Relaxed point defects in Fe2CoGe (F-43m)

Each is one defect in a periodic cell, named by the atoms that it adds and removes. Nearby atoms may have rearranged, and its site needn't be the most stable one. Unless it was free, the lattice is the bulk crystal's, which may come from another functional.

One interstitial H atom (Co8Fe16Ge8H, net moment 47.1 μB), relaxed in r2SCAN with the lattice free:
33
Lattice="-5.6802 0.0079 5.7146 -5.6805 5.7336 0.0076 -5.6836 -0.0107 -5.718" pbc="T T T"
Fe -8.51 2.84 -5.691
Ge -7.079 1.424 -4.272
Ge -9.932 4.297 -4.263
Fe -14.172 5.721 -2.853
Co -5.666 0 -2.844
Fe -2.837 0.002 -2.845
Fe -11.352 2.865 -2.844
Co -8.511 2.865 -2.848
Fe -7.094 1.432 -1.418
Ge -4.25 1.423 -1.418
Ge -9.925 1.567 -1.358
Ge -12.777 4.301 -1.415
Fe -9.93 4.315 -1.41
Ge -7.091 4.301 -1.412
Fe -11.334 0.007 -0.006
Co -8.53 0.009 -0.001
Fe -5.678 0.003 0.011
Co -2.822 0.006 0.014
Co -11.384 2.888 0.024
Fe -8.479 2.891 0.028
Co -5.676 2.853 0.027
Fe -9.93 1.443 1.439
Ge -7.105 1.437 1.441
Fe -4.25 1.441 1.434
Fe -12.792 4.305 1.437
Ge -9.93 4.284 1.399
Fe -7.075 4.311 1.448
Co -11.407 5.728 2.849
Fe -11.351 2.876 2.866
Co -8.513 2.878 2.866
H -9.965 5.577 3.433
Fe -7.092 1.444 4.298
Fe -9.926 4.203 4.368

Cu in place of one Fe atom (Co16CuFe31Ge16, net moment 93.8 μB), relaxed in r2SCAN:
64
Lattice="-5.6917 5.6917 -5.6917 5.6917 5.6917 -5.6917 5.6917 -5.6917 -5.6917" pbc="T T T"
Ge 4.271 4.271 -12.802
Fe 2.845 2.845 -11.378
Co 5.692 2.846 -11.383
Co 2.846 5.692 -11.383
Ge 4.273 1.421 -9.963
Fe 7.12 1.418 -9.965
Ge 1.421 4.273 -9.963
Fe 4.274 4.274 -9.956
Fe 1.418 7.12 -9.965
Fe 1.451 1.451 -9.932
Co 0 0 -8.566
Fe 2.845 0.005 -8.539
Co 5.692 0 -8.538
Fe 8.539 -0.005 -8.539
Fe 0.005 2.845 -8.539
Co 2.841 2.841 -8.543
Fe 5.697 2.847 -8.536
Co 0 5.692 -8.538
Fe 2.847 5.697 -8.536
Fe -0.005 8.539 -8.539
Fe 1.418 -1.418 -7.12
Ge 4.271 -1.419 -7.113
Fe 7.11 -1.428 -7.11
Fe -1.418 1.418 -7.12
Ge 1.421 1.421 -7.111
Fe 4.274 1.428 -7.11
Ge 7.113 1.419 -7.113
Ge 4.247 4.247 -7.136
Ge -1.419 4.271 -7.113
Fe 1.428 4.274 -7.11
Fe -1.428 7.11 -7.11
Ge 1.419 7.113 -7.113
Co 5.692 -2.874 -5.692
Fe 2.847 -2.847 -5.697
Fe 0 0 -5.692
Co 2.846 0 -5.692
Fe 5.692 0 -5.692
Fe -2.847 2.847 -5.697
Co 0 2.846 -5.692
Fe 2.847 2.847 -5.686
Co 5.692 2.874 -5.692
Co -2.874 5.692 -5.692
Fe 0 5.692 -5.692
Co 2.874 5.692 -5.692
Ge 1.421 -1.421 -4.273
Fe 4.274 -1.428 -4.274
Ge -1.421 1.421 -4.273
Fe 1.418 1.418 -4.264
Ge 4.271 1.419 -4.271
Fe -1.428 4.274 -4.274
Ge 1.419 4.271 -4.271
Ge 4.247 -4.247 -4.247
Ge -4.247 4.247 -4.247
Fe 4.24 4.24 -4.24
Co 2.851 2.851 -2.851
Co 2.841 -2.841 -2.841
Co 0 0 -2.817
Fe 2.845 -0.005 -2.845
Co -2.841 2.841 -2.841
Fe -0.005 2.845 -2.845
Fe 1.451 -1.451 -1.451
Fe -1.451 1.451 -1.451
Ge 1.445 1.445 -1.445
Cu 0 0 0

Cu in place of one Co atom (Co15CuFe32Ge16, net moment 94.3 μB), relaxed in r2SCAN:
64
Lattice="-5.6917 5.6917 -5.6917 5.6917 5.6917 -5.6917 5.6917 -5.6917 -5.6917" pbc="T T T"
Co 5.684 5.684 -14.224
Ge 1.434 1.434 -12.805
Fe 4.266 1.426 -12.805
Fe 1.426 4.266 -12.805
Ge 4.258 4.258 -12.805
Fe 0.007 0.007 -11.376
Co 8.543 0.008 -11.376
Fe 2.846 2.846 -11.352
Co 5.699 2.84 -11.391
Co 2.84 5.699 -11.391
Fe 5.685 5.685 -11.376
Co 0.008 8.543 -11.376
Fe 4.266 -1.422 -9.958
Fe 1.389 1.389 -9.994
Ge 4.293 1.398 -9.985
Fe 7.113 1.426 -9.958
Fe -1.422 4.266 -9.958
Ge 1.398 4.293 -9.985
Fe 4.303 4.303 -9.994
Fe 1.426 7.113 -9.958
Ge 1.434 -1.421 -9.949
Ge -1.421 1.434 -9.949
Ge 7.113 4.258 -9.949
Ge 4.258 7.113 -9.949
Fe 2.846 0.031 -8.538
Co 5.699 -0.008 -8.543
Fe 8.538 0 -8.538
Fe 0.031 2.846 -8.538
Cu 2.846 2.846 -8.538
Fe 5.661 2.846 -8.538
Co -0.008 5.699 -8.543
Fe 2.846 5.661 -8.538
Fe 0 8.538 -8.538
Fe 1.426 -1.422 -7.117
Ge 4.258 -1.421 -7.126
Fe -1.422 1.426 -7.117
Ge 1.398 1.398 -7.09
Fe 4.303 1.389 -7.081
Ge 7.113 1.434 -7.126
Ge -1.421 4.258 -7.126
Fe 1.389 4.303 -7.081
Ge 4.293 4.293 -7.09
Fe 7.113 4.266 -7.117
Ge 1.434 7.113 -7.126
Fe 4.266 7.113 -7.117
Fe 2.846 -2.846 -5.692
Co 5.684 -2.84 -5.699
Co 2.84 -0.008 -5.684
Fe 5.685 0.007 -5.699
Fe -2.846 2.846 -5.692
Co -0.008 2.84 -5.684
Fe 2.846 2.846 -5.723
Co -2.84 5.684 -5.699
Fe 0.007 5.685 -5.699
Fe 1.426 1.426 -4.27
Ge 4.258 1.434 -4.271
Ge 1.434 4.258 -4.271
Fe 4.266 4.266 -4.27
Co 2.846 -2.846 -2.846
Co 0.008 0.008 -2.84
Fe 2.846 0 -2.846
Co -2.846 2.846 -2.846
Fe 0 2.846 -2.846
Co 2.846 2.846 -2.846

Cu in place of one Ge atom (Co16CuFe32Ge15, net moment 97.3 μB), relaxed in r2SCAN:
64
Lattice="-5.6917 5.6917 -5.6917 5.6917 5.6917 -5.6917 5.6917 -5.6917 -5.6917" pbc="T T T"
Ge 1.429 1.429 -12.805
Ge 7.108 1.429 -12.808
Ge 4.269 4.269 -12.806
Ge 1.429 7.108 -12.808
Co 8.527 0.011 -11.373
Co 5.692 2.846 -11.374
Fe 2.85 2.85 -11.38
Co 2.846 5.692 -11.374
Fe 5.687 5.687 -11.38
Co 0.011 8.527 -11.373
Ge 1.429 -1.421 -9.954
Ge 7.108 -1.425 -9.954
Ge -1.421 1.429 -9.954
Fe 1.43 1.43 -9.953
Ge 4.271 1.416 -9.967
Fe 7.122 1.416 -9.968
Ge 1.416 4.271 -9.967
Ge -1.425 7.108 -9.954
Fe 1.416 7.122 -9.968
Fe 4.269 4.269 -9.936
Co 0 0 -8.546
Fe 2.85 0.004 -8.533
Co 5.692 0.009 -8.537
Fe 8.542 -0.004 -8.541
Co 2.835 2.835 -8.548
Co 8.529 2.846 -8.537
Fe 0.004 2.85 -8.533
Fe 5.677 2.861 -8.523
Co 0.009 5.692 -8.537
Fe 2.861 5.677 -8.523
Fe -0.004 8.542 -8.541
Co 2.846 8.529 -8.537
Fe 1.423 -1.423 -7.115
Ge 4.269 -1.423 -7.115
Fe 7.115 -1.423 -7.115
Fe -1.423 1.423 -7.115
Ge 1.416 1.416 -7.113
Fe 4.269 1.447 -7.115
Ge -1.423 4.269 -7.115
Fe 1.447 4.269 -7.115
Cu 4.269 4.269 -7.115
Fe 7.09 4.269 -7.115
Fe -1.423 7.115 -7.115
Fe 4.269 7.09 -7.115
Co 5.692 -2.855 -5.692
Fe 2.85 -2.849 -5.696
Co 2.846 0.009 -5.692
Fe 5.687 0.004 -5.696
Co 0.009 2.846 -5.692
Fe -2.849 2.85 -5.696
Fe 2.861 2.861 -5.707
Co -2.855 5.692 -5.692
Fe 0.004 5.687 -5.696
Fe 5.677 5.677 -5.707
Ge 1.429 -1.425 -4.275
Fe 4.269 -1.423 -4.269
Ge -1.425 1.429 -4.275
Fe 1.416 1.416 -4.262
Fe -1.423 4.269 -4.269
Fe 4.269 4.269 -4.293
Co 0.011 0.011 -2.857
Co 2.846 2.846 -2.855
Fe 2.842 -0.004 -2.841
Fe -0.004 2.842 -2.841
